Relaxed point defects in PtSnSe (Pca21)

Each is one defect in a periodic cell, named by the atoms that it adds and removes. Nearby atoms may have rearranged, and its site needn't be the most stable one. Unless it was free, the lattice is the bulk crystal's, which may come from another functional.

One interstitial Se atom (Pt16Se17Sn16, charge +4), relaxed in r2SCAN+rVV10:
49
Lattice="-6.2932 -6.309 6.2695 6.2932 -6.309 6.2695 -6.2932 6.309 6.2695" pbc="T T T"
Se 2.352 -2.419 2.41
Pt -0.056 -1.634 3.163
Sn -2.444 -0.736 3.887
Se -2.295 -3.592 5.171
Se 3.873 -3.973 5.509
Se 0.734 -2.329 5.509
Se -2.47 2.449 5.532
Pt 0.04 -4.649 6.255
Pt -3.241 -1.544 6.281
Sn -2.467 -5.268 6.956
Sn 2.385 -5.528 7.058
Sn -0.837 -0.78 7.081
Sn -3.984 0.852 7.062
Se -4.828 -5.989 7.506
Se 2.342 -8.678 8.634
Se -3.974 -2.374 8.596
Se 2.317 -2.352 8.647
Se -7.102 2.35 8.584
Se -7.138 -3.931 8.681
Se -0.712 -3.895 8.689
Pt 3.098 -4.639 9.433
Pt -6.327 -1.605 9.392
Pt -0.018 -1.585 9.447
Pt -3.151 1.604 9.431
Pt 0.006 -7.978 9.481
Pt -3.203 -4.71 9.464
Sn -8.731 -0.795 10.128
Sn -2.456 -0.837 10.142
Sn -5.555 0.805 10.131
Sn -2.415 -7.172 10.215
Sn 0.74 -5.555 10.208
Sn -5.661 -5.502 10.277
Se -2.48 -4.004 11.74
Se -5.562 -2.406 11.683
Se 0.698 -8.688 11.792
Se 0.686 -2.382 11.759
Pt -0.077 -4.701 12.539
Pt -3.299 -1.678 12.51
Pt -0.159 -11.013 12.58
Pt -3.224 -7.951 12.575
Pt -6.401 -4.669 12.611
Pt -9.519 -1.562 12.576
Sn -0.824 -7.12 13.299
Sn -3.998 -5.554 13.314
Sn -0.963 -0.961 13.278
Sn -6.868 -0.999 13.35
Se -7.1 -3.974 14.951
Pt -3.196 -4.694 15.642
Sn -5.565 -5.484 16.471

One interstitial Se atom (Pt16Se17Sn16, charge +3, atomic moments summing to 0.8 μB), loosely relaxed in r2SCAN+rVV10:
49
Lattice="-6.2932 -6.309 6.2695 6.2932 -6.309 6.2695 -6.2932 6.309 6.2695" pbc="T T T"
Se 2.334 -2.389 2.401
Pt -0.078 -1.649 3.185
Sn -2.446 -0.742 3.904
Se -2.298 -3.62 5.199
Se 3.825 -3.952 5.491
Se 0.731 -2.336 5.521
Se -2.465 2.428 5.521
Pt 0.049 -4.665 6.271
Pt -3.239 -1.556 6.294
Sn -2.462 -5.291 7.01
Sn 2.394 -5.532 7.064
Sn -0.829 -0.784 7.079
Sn -3.98 0.845 7.061
Se -4.821 -5.917 7.363
Se 2.342 -8.678 8.64
Se -3.964 -2.375 8.611
Se 2.322 -2.352 8.65
Se -7.111 2.331 8.606
Se -7.14 -3.945 8.665
Se -0.69 -3.886 8.711
Pt 3.102 -4.647 9.436
Pt -6.332 -1.617 9.395
Pt -3.17 1.619 9.424
Pt 0.006 -7.973 9.477
Pt -3.141 -4.688 9.494
Pt -0.02 -1.577 9.456
Sn -8.735 -0.799 10.13
Sn -5.563 0.795 10.138
Sn -2.415 -7.157 10.201
Sn 0.746 -5.554 10.219
Sn -5.614 -5.528 10.221
Sn -2.456 -0.817 10.154
Se -5.556 -2.425 11.679
Se 0.696 -8.687 11.785
Se -2.464 -3.989 11.787
Se 0.676 -2.375 11.774
Pt -0.228 -11.003 12.539
Pt -3.283 -1.671 12.521
Pt -3.229 -7.937 12.57
Pt -6.386 -4.686 12.574
Pt -0.077 -4.706 12.55
Pt -9.515 -1.578 12.561
Sn -0.824 -7.127 13.299
Sn -3.997 -5.548 13.313
Sn -6.858 -1 13.338
Sn -0.952 -0.949 13.323
Se -7.115 -3.964 14.922
Pt -3.21 -4.7 15.653
Sn -5.592 -5.47 16.451

Pt in place of one Sn atom (Pt17Se16Sn15, charge +2), loosely relaxed in r2SCAN+rVV10:
48
Lattice="-6.2932 -6.309 6.2695 6.2932 -6.309 6.2695 -6.2932 6.309 6.2695" pbc="T T T"
Pt 0.037 -1.613 3.149
Pt -3.117 1.632 3.165
Sn -2.348 -0.777 3.908
Se 3.907 -3.965 5.513
Se -2.385 -3.926 5.502
Se 0.76 -2.352 5.5
Se -5.504 -2.349 5.526
Se -2.371 2.371 5.503
Se -5.518 3.945 5.516
Pt -0.006 -4.687 6.283
Pt -3.134 -1.587 6.294
Sn -3.905 -5.487 7.04
Sn -7.061 -0.791 7.043
Sn -0.741 -0.774 7.034
Sn -3.918 0.824 7.003
Sn 2.397 -5.486 7.056
Se 2.398 -8.632 8.606
Se -0.727 -3.957 8.62
Se -7.024 -3.938 8.628
Se -7.04 2.367 8.64
Se -3.772 -2.211 8.74
Pt 0.044 -7.91 9.416
Pt -3.105 -4.678 9.434
Pt -6.259 -1.594 9.425
Pt 0.02 -1.627 9.417
Pt -9.409 1.644 9.403
Pt -3.115 1.604 9.39
Pt -2.382 -0.826 10.13
Sn -2.363 -7.132 10.182
Sn -5.514 -5.493 10.162
Sn 0.768 -5.491 10.18
Sn -8.677 -0.776 10.175
Sn -5.525 0.819 10.183
Se -2.36 -3.945 11.769
Se -5.536 -2.359 11.781
Pt -0.015 -10.996 12.544
Pt -6.295 -4.67 12.544
Pt -3.182 -7.917 12.563
Pt -0.02 -4.682 12.556
Pt -9.446 -1.621 12.564
Pt -3.179 -1.616 12.563
Sn -3.9 -5.479 13.292
Sn -7.055 -0.79 13.301
Sn -0.761 -0.806 13.288
Se -3.942 -8.634 14.933
Se -7.024 -3.914 14.895
Se -10.166 -2.4 14.919
Sn -5.536 -5.492 16.431

Pt in place of one Sn atom (Pt17Se16Sn15, charge -2, atomic moments summing to 1.7 μB), relaxed in r2SCAN+rVV10:
48
Lattice="-6.2932 -6.309 6.2695 6.2932 -6.309 6.2695 -6.2932 6.309 6.2695" pbc="T T T"
Pt -0.004 -1.611 3.102
Pt -3.121 1.588 3.128
Sn -2.385 -0.827 3.897
Se 3.9 -3.963 5.471
Se -2.395 -3.95 5.495
Se 0.741 -2.348 5.492
Se -2.401 2.352 5.486
Pt -0.008 -4.7 6.267
Pt -3.167 -1.607 6.292
Sn -3.917 -5.492 7.034
Sn 2.395 -5.517 7.007
Sn -7.048 -0.812 7.027
Sn -3.921 0.809 7.038
Sn -0.787 -0.793 7.099
Se -3.915 -8.651 8.609
Se 2.371 -8.685 8.632
Se -7.04 -3.961 8.632
Se -0.747 -3.95 8.627
Se -7.047 2.341 8.637
Se -3.808 -2.244 8.736
Pt 0.014 -7.921 9.394
Pt -3.138 -4.686 9.408
Pt -6.273 -1.616 9.401
Pt 0.141 -1.647 9.374
Pt -3.15 1.646 9.386
Sn -2.391 -7.111 10.141
Sn -8.679 -0.807 10.143
Pt -2.302 -0.806 10.115
Sn -5.536 -5.514 10.155
Sn 0.762 -5.508 10.151
Sn -5.475 0.768 10.173
Se -5.551 -2.376 11.745
Se 0.765 -2.365 11.742
Se 0.77 -8.669 11.769
Se -2.402 -3.941 11.76
Pt -0.013 -11.007 12.53
Pt -3.149 -7.924 12.522
Pt -6.324 -4.704 12.538
Pt -0.022 -4.697 12.536
Pt -9.463 -1.599 12.532
Pt -3.21 -1.618 12.533
Sn -0.808 -0.812 13.219
Sn -3.915 -5.511 13.291
Sn -7.054 -0.81 13.277
Se -3.847 -8.706 14.856
Se -7.059 -3.933 14.889
Pt -3.157 -4.71 15.681
Sn -5.601 -5.537 16.417

Pt in place of one Sn atom (Pt17Se16Sn15, charge -4), loosely relaxed in r2SCAN+rVV10:
48
Lattice="-6.2932 -6.309 6.2695 6.2932 -6.309 6.2695 -6.2932 6.309 6.2695" pbc="T T T"
Pt -0.019 -1.607 3.104
Pt -3.117 1.562 3.118
Sn -2.406 -0.856 3.9
Se -2.408 -3.953 5.503
Se 3.887 -3.929 5.475
Se 0.695 -2.311 5.527
Se -2.404 2.333 5.493
Se -5.503 3.924 5.498
Pt -0.006 -4.705 6.268
Pt -3.186 -1.616 6.294
Sn -3.922 -5.499 7.036
Sn 2.41 -5.541 6.977
Sn -7.05 -0.818 7.023
Sn -3.927 0.804 7.083
Sn -0.885 -0.745 7.27
Se -3.948 -8.596 8.602
Se -7.031 -3.969 8.64
Se -0.739 -3.996 8.628
Se -7.068 2.347 8.645
Se -3.771 -2.272 8.737
Pt 0.009 -7.924 9.418
Pt -3.152 -4.7 9.4
Pt 0.263 -1.773 9.371
Pt -6.256 -1.61 9.397
Pt -3.188 1.741 9.407
Pt -2.114 -0.671 9.819
Sn -2.395 -7.098 10.149
Sn -8.667 -0.793 10.148
Sn -5.542 -5.522 10.178
Sn 0.773 -5.529 10.162
Sn -5.468 0.785 10.173
Se -2.404 -3.921 11.746
Se -5.526 -2.357 11.727
Se 0.748 -8.685 11.766
Pt -3.149 -1.585 12.413
Pt -0.008 -11.023 12.544
Pt -3.169 -7.908 12.518
Pt -0.016 -4.702 12.547
Pt -9.444 -1.589 12.529
Pt -6.336 -4.701 12.557
Sn -0.807 -0.823 13.208
Sn -3.932 -5.5 13.302
Sn -7.03 -0.816 13.288
Se -3.777 -8.726 14.858
Se -7.077 -3.905 14.895
Se -3.951 -2.409 14.913
Pt -3.224 -4.724 15.706
Sn -5.723 -5.61 16.426

Pt in place of one Sn atom (Pt17Se16Sn15, charge +1, atomic moments summing to 0.8 μB), relaxed in r2SCAN+rVV10:
48
Lattice="-6.2932 -6.309 6.2695 6.2932 -6.309 6.2695 -6.2932 6.309 6.2695" pbc="T T T"
Pt 0.026 -1.615 3.149
Pt -3.115 1.631 3.161
Sn -2.353 -0.778 3.917
Se 3.924 -3.961 5.512
Se -2.38 -3.924 5.505
Se -5.498 -2.344 5.52
Se 0.76 -2.348 5.511
Se -2.375 2.373 5.507
Se -5.518 3.953 5.519
Pt -6.296 -4.68 6.287
Pt 0.001 -4.686 6.284
Pt -3.139 -1.59 6.304
Sn -3.898 -5.486 7.04
Sn 2.404 -5.482 7.047
Sn -7.052 -0.793 7.042
Sn -3.914 0.821 7.017
Sn -0.749 -0.775 7.063
Se 2.401 -8.627 8.594
Se -7.036 -3.938 8.639
Se -0.74 -3.937 8.626
Se -7.032 2.362 8.641
Se -3.85 -2.265 8.728
Pt 0.044 -7.907 9.415
Pt -3.115 -4.693 9.425
Pt -6.284 -1.598 9.428
Pt 0.058 -1.597 9.431
Pt -9.414 1.648 9.408
Pt -3.094 1.605 9.397
Pt -2.39 -0.848 10.092
Sn -2.365 -7.128 10.175
Sn -5.519 -5.496 10.163
Sn 0.766 -5.482 10.169
Sn -8.685 -0.773 10.177
Sn -5.507 0.805 10.181
Se -2.367 -3.941 11.767
Se -5.542 -2.362 11.774
Pt -6.297 -4.678 12.545
Pt -3.175 -1.605 12.541
Pt -3.165 -7.916 12.559
Pt -0.018 -4.683 12.553
Pt -9.448 -1.614 12.564
Sn -3.898 -5.484 13.297
Sn -7.05 -0.79 13.301
Sn -0.763 -0.796 13.285
Se -3.914 -8.645 14.92
Se -7.019 -3.914 14.896
Se -10.164 -2.403 14.92
Sn -5.544 -5.482 16.445

Pt in place of one Sn atom (Pt17Se16Sn15, charge -1, atomic moments summing to 2.5 μB), relaxed in r2SCAN+rVV10:
48
Lattice="-6.2932 -6.309 6.2695 6.2932 -6.309 6.2695 -6.2932 6.309 6.2695" pbc="T T T"
Pt 0.004 -1.609 3.113
Pt -3.119 1.595 3.123
Sn -2.386 -0.821 3.89
Se -2.394 -3.951 5.486
Se 3.901 -3.965 5.48
Se 0.745 -2.349 5.487
Se -2.394 2.348 5.479
Pt -0.008 -4.699 6.263
Pt -3.158 -1.61 6.282
Sn -3.911 -5.496 7.025
Sn 2.394 -5.521 7.008
Sn -7.051 -0.807 7.027
Sn -3.914 0.806 7.03
Sn -0.778 -0.791 7.067
Se -3.912 -8.656 8.612
Se 2.37 -8.686 8.631
Se -7.033 -3.952 8.618
Se -0.748 -3.964 8.619
Se -7.049 2.35 8.631
Se -3.807 -2.271 8.712
Pt 0.019 -7.923 9.402
Pt -3.129 -4.696 9.407
Pt -6.268 -1.609 9.403
Pt 0.054 -1.648 9.388
Pt -3.134 1.642 9.383
Sn -8.679 -0.806 10.149
Pt -2.378 -0.811 10.121
Sn -2.388 -7.121 10.154
Sn -5.533 -5.508 10.15
Sn 0.768 -5.507 10.155
Sn -5.487 0.788 10.165
Se -5.544 -2.365 11.75
Se 0.768 -8.665 11.769
Se -2.391 -3.947 11.756
Se 0.765 -2.363 11.751
Pt -0.014 -11.006 12.532
Pt -3.161 -7.93 12.537
Pt -6.313 -4.693 12.533
Pt -0.017 -4.694 12.537
Pt -9.453 -1.609 12.537
Pt -3.189 -1.632 12.551
Sn -0.793 -0.811 13.239
Sn -3.909 -5.507 13.283
Sn -7.049 -0.805 13.284
Se -3.89 -8.686 14.887
Se -7.05 -3.939 14.886
Pt -3.149 -4.709 15.671
Sn -5.581 -5.534 16.419

Pt in place of one Sn atom (Pt17Se16Sn15, charge -3, atomic moments summing to 0.8 μB), relaxed in r2SCAN+rVV10:
48
Lattice="-6.2932 -6.309 6.2695 6.2932 -6.309 6.2695 -6.2932 6.309 6.2695" pbc="T T T"
Pt -0.015 -1.605 3.102
Pt -3.13 1.581 3.117
Sn -2.396 -0.832 3.903
Se 3.902 -3.961 5.469
Se -2.391 -3.95 5.495
Se -5.517 -2.369 5.502
Se 0.739 -2.35 5.49
Se -2.4 2.348 5.477
Pt 0.001 -4.709 6.261
Pt -3.165 -1.609 6.31
Sn -3.914 -5.488 7.028
Sn 2.402 -5.544 6.996
Sn -7.048 -0.823 7.024
Sn -0.79 -0.793 7.113
Sn -3.91 0.817 7.056
Se -3.94 -8.602 8.585
Se -7.046 -3.964 8.626
Se -0.753 -3.965 8.635
Se -7.04 2.335 8.647
Se -3.774 -2.261 8.761
Pt 0.017 -7.928 9.402
Pt -3.14 -4.7 9.396
Pt 0.082 -1.66 9.405
Pt -6.259 -1.621 9.391
Pt -3.142 1.744 9.369
Sn -2.393 -7.107 10.146
Sn -5.537 -5.512 10.148
Sn -8.665 -0.812 10.133
Pt -2.391 -0.693 10.127
Sn 0.762 -5.519 10.155
Sn -5.421 0.756 10.172
Se -5.541 -2.387 11.735
Se 0.77 -2.368 11.746
Se -2.396 -3.944 11.753
Pt -0.009 -11.016 12.526
Pt -3.16 -7.924 12.529
Pt -6.325 -4.707 12.535
Pt -0.017 -4.704 12.539
Pt -3.179 -1.655 12.532
Pt -9.454 -1.583 12.52
Sn -0.805 -0.819 13.216
Sn -3.913 -5.509 13.285
Sn -7.039 -0.817 13.279
Se -3.872 -8.703 14.867
Se -7.051 -3.931 14.887
Se -3.927 -2.389 14.902
Pt -3.158 -4.719 15.681
Sn -5.61 -5.552 16.414

Sn in place of one Pt atom (Pt15Se16Sn17, charge +2, atomic moments summing to 1.5 μB), relaxed in r2SCAN+rVV10:
48
Lattice="-6.2932 -6.309 6.2695 6.2932 -6.309 6.2695 -6.2932 6.309 6.2695" pbc="T T T"
Pt 0.018 -1.612 3.132
Pt -3.098 1.628 3.16
Sn -2.377 -0.806 3.896
Se -2.512 -3.903 5.471
Se 0.765 -2.256 5.466
Se -2.377 2.367 5.482
Sn -0.061 -4.667 6.261
Pt -3.179 -1.595 6.277
Sn -3.9 0.831 6.981
Sn -7.033 5.486 7.02
Sn -3.933 -5.538 7.052
Sn 2.621 -5.548 7.065
Sn -0.789 -0.766 7.055
Se -3.905 -8.664 8.622
Se 2.392 -8.672 8.628
Se -7.049 -3.954 8.632
Se -3.908 -2.36 8.621
Se -7.081 2.385 8.594
Se -0.802 -3.912 8.718
Pt 0.036 -7.943 9.443
Pt -3.142 -4.696 9.411
Pt -6.292 -1.641 9.37
Pt 0.021 -1.604 9.413
Pt -9.431 1.615 9.41
Pt -3.102 1.626 9.374
Sn -5.488 0.761 9.906
Sn -8.693 -0.817 10.144
Sn -2.378 -0.8 10.148
Sn -2.38 -7.112 10.174
Sn -5.536 -5.499 10.174
Sn 0.791 -5.518 10.151
Se -2.369 -10.233 11.731
Se -5.519 -2.366 11.729
Se 0.75 -2.361 11.742
Se 0.755 -8.668 11.776
Se -2.4 -3.96 11.761
Pt -3.172 -7.92 12.546
Pt -6.309 -4.683 12.549
Pt -0.026 -4.69 12.516
Pt -9.501 -1.647 12.522
Pt -3.152 -1.64 12.523
Pt -0.023 -11.003 12.551
Sn -0.774 -7.108 13.273
Sn -3.915 -5.502 13.305
Sn -7.122 -1.06 13.349
Se -3.914 -8.673 14.89
Se -7.042 -3.963 14.906
Sn -5.525 -5.508 16.45

Sn in place of one Pt atom (Pt15Se16Sn17, charge +4), loosely relaxed in r2SCAN+rVV10:
48
Lattice="-6.2932 -6.309 6.2695 6.2932 -6.309 6.2695 -6.2932 6.309 6.2695" pbc="T T T"
Pt 0.023 -1.616 3.136
Pt -3.117 1.639 3.159
Sn -2.375 -0.804 3.901
Se -2.544 -3.902 5.472
Se 0.763 -2.238 5.463
Se -2.381 2.375 5.458
Sn -0.129 -4.554 6.274
Pt -3.168 -1.595 6.282
Sn -3.875 0.835 6.973
Sn -7.015 5.459 7.018
Sn 2.728 -5.587 7.073
Sn -3.953 -5.539 7.072
Sn -0.79 -0.747 7.069
Se -3.902 -8.654 8.62
Se 2.39 -8.676 8.629
Se -7.058 -3.947 8.636
Se -3.909 -2.357 8.617
Se -7.102 2.397 8.62
Se -0.797 -3.923 8.725
Pt -3.146 -4.687 9.418
Pt -6.301 -1.647 9.377
Pt 0.03 -1.609 9.411
Pt -9.439 1.62 9.412
Pt -3.087 1.641 9.393
Pt 0.049 -7.932 9.471
Sn -5.46 0.738 9.788
Sn -8.703 -0.81 10.131
Sn -2.366 -0.807 10.144
Sn -2.382 -7.1 10.175
Sn -5.536 -5.494 10.17
Sn 0.795 -5.517 10.18
Se -2.388 -10.215 11.729
Se -5.496 -2.385 11.703
Se 0.768 -2.365 11.74
Se 0.745 -8.676 11.776
Se -2.391 -3.959 11.765
Pt -3.179 -7.919 12.543
Pt -6.311 -4.678 12.54
Pt -0.02 -4.686 12.544
Pt -3.16 -1.661 12.512
Pt -9.5 -1.637 12.511
Pt -0.053 -11.008 12.551
Sn -0.782 -7.11 13.271
Sn -3.919 -5.499 13.305
Sn -7.117 -1.19 13.367
Se -3.921 -8.667 14.883
Se -7.048 -3.959 14.904
Sn -5.525 -5.514 16.461

Sn in place of one Pt atom (Pt15Se16Sn17, charge +3, atomic moments summing to 0.7 μB), loosely relaxed in r2SCAN+rVV10:
48
Lattice="-6.2932 -6.309 6.2695 6.2932 -6.309 6.2695 -6.2932 6.309 6.2695" pbc="T T T"
Pt 0.022 -1.613 3.132
Pt -3.098 1.633 3.162
Sn -2.371 -0.803 3.901
Se -2.518 -3.897 5.477
Se 3.909 -3.931 5.479
Se 0.768 -2.243 5.455
Se -2.376 2.37 5.476
Sn -0.056 -4.591 6.251
Pt -3.177 -1.592 6.278
Sn -3.895 0.836 6.985
Sn -7.03 5.481 7.017
Sn 2.622 -5.569 7.086
Sn -3.938 -5.531 7.06
Sn -0.795 -0.756 7.065
Se -3.903 -8.662 8.621
Se 2.393 -8.673 8.632
Se -7.054 -3.954 8.631
Se -3.909 -2.355 8.614
Se -7.093 2.403 8.592
Se -0.809 -3.923 8.713
Pt -3.144 -4.691 9.414
Pt -6.291 -1.647 9.362
Pt 0.025 -1.607 9.411
Pt -9.431 1.62 9.414
Pt -3.108 1.629 9.388
Pt 0.052 -7.93 9.462
Sn -5.502 0.756 9.87
Sn -8.692 -0.814 10.128
Sn -2.379 -7.108 10.177
Sn -5.534 -5.492 10.17
Sn 0.797 -5.505 10.163
Sn -2.375 -0.801 10.15
Se -5.494 -2.379 11.698
Se 0.759 -2.36 11.742
Se 0.75 -8.667 11.773
Se -2.395 -3.961 11.762
Pt -0.035 -11.004 12.549
Pt -3.178 -7.927 12.545
Pt -6.31 -4.679 12.548
Pt -0.024 -4.687 12.525
Pt -9.499 -1.639 12.511
Pt -3.15 -1.648 12.522
Sn -0.781 -7.107 13.267
Sn -3.915 -5.501 13.306
Sn -7.117 -1.189 13.359
Se -3.917 -8.672 14.888
Se -7.052 -3.964 14.911
Sn -5.518 -5.513 16.458

Sn in place of one Pt atom (Pt15Se16Sn17, charge +1, atomic moments summing to 0.7 μB), loosely relaxed in r2SCAN+rVV10:
48
Lattice="-6.2932 -6.309 6.2695 6.2932 -6.309 6.2695 -6.2932 6.309 6.2695" pbc="T T T"
Pt 0.013 -1.615 3.134
Pt -3.077 1.628 3.174
Sn -2.377 -0.802 3.897
Se -2.483 -3.889 5.476
Se 0.77 -2.27 5.458
Se -2.374 2.371 5.506
Sn 0.015 -4.715 6.262
Pt -3.19 -1.589 6.274
Sn -3.915 -5.52 7.036
Sn -0.793 -0.781 7.049
Sn -3.914 0.833 6.986
Sn -7.039 5.5 7.025
Sn 2.571 -5.522 7.085
Se -3.909 -8.666 8.621
Se 2.393 -8.664 8.627
Se -7.046 -3.966 8.625
Se -3.908 -2.359 8.62
Se -7.079 2.388 8.579
Se -0.814 -3.916 8.709
Pt 0.036 -7.944 9.434
Pt -3.144 -4.7 9.412
Pt -6.289 -1.652 9.355
Pt 0.013 -1.607 9.412
Pt -9.433 1.616 9.416
Pt -3.125 1.62 9.371
Sn -5.524 0.759 9.941
Sn 0.794 -5.511 10.136
Sn -8.684 -0.816 10.145
Sn -2.378 -7.116 10.172
Sn -5.536 -5.502 10.173
Sn -2.387 -0.792 10.154
Se -2.36 -10.244 11.743
Se -5.518 -2.365 11.726
Se 0.743 -2.357 11.743
Se 0.759 -8.661 11.774
Se -2.406 -3.961 11.762
Pt -0.008 -11.003 12.543
Pt -3.174 -7.921 12.546
Pt -0.032 -4.692 12.501
Pt -9.5 -1.643 12.524
Pt -3.14 -1.624 12.532
Pt -6.311 -4.69 12.555
Sn -0.777 -7.108 13.269
Sn -3.916 -5.503 13.309
Sn -7.122 -1.044 13.334
Se -3.911 -8.676 14.893
Se -7.046 -3.967 14.908
Sn -5.523 -5.511 16.444

Se in place of one Pt atom (Pt15Se17Sn16, charge +2), relaxed in r2SCAN+rVV10:
48
Lattice="-6.2932 -6.309 6.2695 6.2932 -6.309 6.2695 -6.2932 6.309 6.2695" pbc="T T T"
Pt 0.012 -1.619 3.153
Pt -3.122 1.636 3.156
Sn -2.387 -0.796 3.905
Se 0.79 -2.247 5.44
Se -2.487 -3.891 5.453
Se 3.912 -3.933 5.461
Se -2.393 2.373 5.475
Se 0.211 -4.997 6.14
Pt -3.199 -1.618 6.273
Sn -3.907 -5.474 7.035
Sn -0.784 -0.816 7.036
Sn -3.901 0.828 6.972
Sn -7.028 5.498 7.025
Sn 2.629 -5.54 7.063
Se -3.896 -8.661 8.626
Se 2.384 -8.654 8.639
Se -7.064 -3.944 8.624
Se -3.931 -2.365 8.627
Se -7.068 2.385 8.641
Se -0.848 -3.883 8.726
Pt 0.037 -7.913 9.439
Pt -3.142 -4.678 9.439
Pt -6.307 -1.641 9.375
Pt 0.001 -1.612 9.431
Pt -9.446 1.625 9.415
Pt -3.101 1.628 9.36
Sn -5.465 0.742 9.922
Sn 0.742 -5.458 10.129
Sn -8.702 -0.798 10.146
Sn -2.383 -0.804 10.146
Sn -2.384 -7.094 10.172
Sn -5.549 -5.487 10.178
Se -5.533 -2.386 11.739
Se 0.743 -8.656 11.776
Se -2.405 -3.951 11.791
Se 0.76 -2.35 11.769
Pt -3.185 -7.923 12.544
Pt -0.02 -4.683 12.545
Pt -9.494 -1.607 12.529
Pt -3.161 -1.639 12.527
Pt -0.026 -10.985 12.55
Pt -6.34 -4.7 12.55
Sn -0.78 -7.099 13.279
Sn -3.939 -5.501 13.298
Sn -7.105 -1.036 13.331
Se -3.932 -8.671 14.9
Se -7.041 -3.956 14.899
Sn -5.533 -5.504 16.451

Se in place of one Pt atom (Pt15Se17Sn16, charge +4), relaxed in r2SCAN+rVV10:
48
Lattice="-6.2932 -6.309 6.2695 6.2932 -6.309 6.2695 -6.2932 6.309 6.2695" pbc="T T T"
Pt 0.033 -1.661 3.159
Pt -3.115 1.648 3.152
Sn -2.375 -0.797 3.906
Se -2.577 -3.897 5.443
Se 0.78 -2.156 5.432
Se 3.918 -3.936 5.457
Se -2.378 2.371 5.467
Se 0.174 -4.889 6.109
Pt -3.177 -1.623 6.28
Sn -3.897 0.83 6.973
Sn -7.044 5.479 7.017
Sn -3.939 -5.512 7.061
Sn 2.612 -5.541 7.062
Sn -0.798 -0.774 7.084
Se 2.396 -8.642 8.633
Se -7.056 -3.951 8.626
Se -3.926 -2.371 8.62
Se -7.097 2.404 8.588
Se -0.854 -3.891 8.721
Pt -3.129 -4.692 9.439
Pt -6.298 -1.646 9.367
Pt 0.021 -1.629 9.442
Pt -9.426 1.63 9.431
Pt -3.086 1.621 9.366
Pt 0.06 -7.926 9.453
Sn -5.488 0.766 9.902
Sn 0.752 -5.467 10.127
Sn -8.687 -0.818 10.144
Sn -2.365 -7.114 10.163
Sn -5.535 -5.463 10.199
Sn -2.393 -0.821 10.152
Se -5.527 -2.37 11.723
Se 0.752 -8.668 11.774
Se -2.4 -3.959 11.787
Se 0.773 -2.362 11.764
Pt -3.212 -7.935 12.536
Pt -0.021 -4.686 12.534
Pt -3.174 -1.654 12.527
Pt -9.493 -1.628 12.526
Pt -0.042 -10.995 12.563
Pt -6.34 -4.676 12.567
Sn -0.786 -7.108 13.272
Sn -3.936 -5.483 13.316
Sn -7.098 -1.052 13.341
Se -3.933 -8.654 14.888
Se -7.023 -3.963 14.915
Se -10.179 -2.376 14.883
Sn -5.524 -5.51 16.48

Se in place of one Pt atom (Pt15Se17Sn16, charge +3, atomic moments summing to 0.7 μB), relaxed in r2SCAN+rVV10:
48
Lattice="-6.2932 -6.309 6.2695 6.2932 -6.309 6.2695 -6.2932 6.309 6.2695" pbc="T T T"
Pt 0.022 -1.641 3.156
Pt -3.116 1.641 3.153
Sn -2.383 -0.797 3.906
Se -2.527 -3.893 5.448
Se 0.782 -2.196 5.437
Se 3.915 -3.936 5.458
Se -2.386 2.374 5.471
Se 0.199 -4.942 6.126
Pt -3.19 -1.62 6.278
Sn -3.92 -5.49 7.045
Sn -3.899 0.83 6.972
Sn -7.034 5.49 7.019
Sn 2.621 -5.542 7.062
Sn -0.796 -0.792 7.064
Se -3.891 -8.674 8.62
Se 2.389 -8.651 8.638
Se -7.059 -3.946 8.625
Se -3.927 -2.369 8.624
Se -7.082 2.396 8.616
Se -0.849 -3.887 8.727
Pt 0.048 -7.918 9.443
Pt -3.134 -4.687 9.438
Pt -6.301 -1.642 9.371
Pt 0.011 -1.621 9.437
Pt -9.437 1.626 9.424
Pt -3.093 1.623 9.362
Sn -5.475 0.757 9.911
Sn 0.749 -5.463 10.129
Sn -8.695 -0.808 10.145
Sn -2.376 -7.107 10.166
Sn -5.543 -5.475 10.188
Sn -2.388 -0.813 10.15
Se -5.529 -2.377 11.732
Se 0.747 -8.66 11.773
Se -2.403 -3.958 11.789
Se 0.767 -2.356 11.766
Pt -3.202 -7.933 12.54
Pt -0.021 -4.684 12.541
Pt -3.166 -1.65 12.53
Pt -9.494 -1.616 12.527
Pt -0.033 -10.988 12.555
Pt -6.341 -4.687 12.558
Sn -0.786 -7.105 13.274
Sn -3.94 -5.493 13.308
Sn -7.102 -1.04 13.334
Se -3.933 -8.664 14.896
Se -7.033 -3.96 14.907
Sn -5.53 -5.507 16.464

Se in place of one Pt atom (Pt15Se17Sn16, charge +1, atomic moments summing to 0.8 μB), relaxed in r2SCAN+rVV10:
48
Lattice="-6.2932 -6.309 6.2695 6.2932 -6.309 6.2695 -6.2932 6.309 6.2695" pbc="T T T"
Pt 0.01 -1.593 3.139
Pt -3.125 1.635 3.155
Sn -2.389 -0.797 3.9
Se 0.789 -2.245 5.434
Se -2.476 -3.895 5.463
Se 3.902 -3.929 5.466
Se -2.395 2.373 5.477
Se 0.225 -5.035 6.174
Pt -3.202 -1.608 6.264
Sn -3.902 -5.463 7.028
Sn -0.777 -0.832 7.022
Sn -3.9 0.823 6.979
Sn -7.015 5.506 7.022
Sn 2.634 -5.558 7.062
Se -3.903 -8.653 8.621
Se 2.387 -8.659 8.633
Se -7.064 -3.942 8.625
Se -3.928 -2.361 8.62
Se -0.846 -3.887 8.723
Se -7.074 2.382 8.652
Pt 0.026 -7.917 9.439
Pt -3.144 -4.676 9.441
Pt -6.305 -1.639 9.375
Pt 0.001 -1.612 9.426
Pt -9.458 1.628 9.425
Pt -3.109 1.627 9.367
Sn -5.474 0.743 9.94
Sn 0.736 -5.46 10.132
Sn -8.704 -0.794 10.144
Sn -2.384 -0.806 10.143
Sn -2.389 -7.091 10.17
Sn -5.544 -5.49 10.176
Se -5.525 -2.389 11.739
Se 0.737 -8.648 11.774
Se -2.403 -3.96 11.795
Se 0.763 -2.351 11.764
Pt -0.027 -10.981 12.54
Pt -3.185 -7.901 12.541
Pt -0.017 -4.687 12.549
Pt -9.491 -1.602 12.526
Pt -3.136 -1.645 12.526
Pt -6.339 -4.705 12.551
Sn -0.788 -7.1 13.28
Sn -3.938 -5.494 13.313
Sn -7.091 -1.033 13.327
Se -3.934 -8.667 14.892
Se -7.049 -3.96 14.901
Sn -5.541 -5.508 16.447
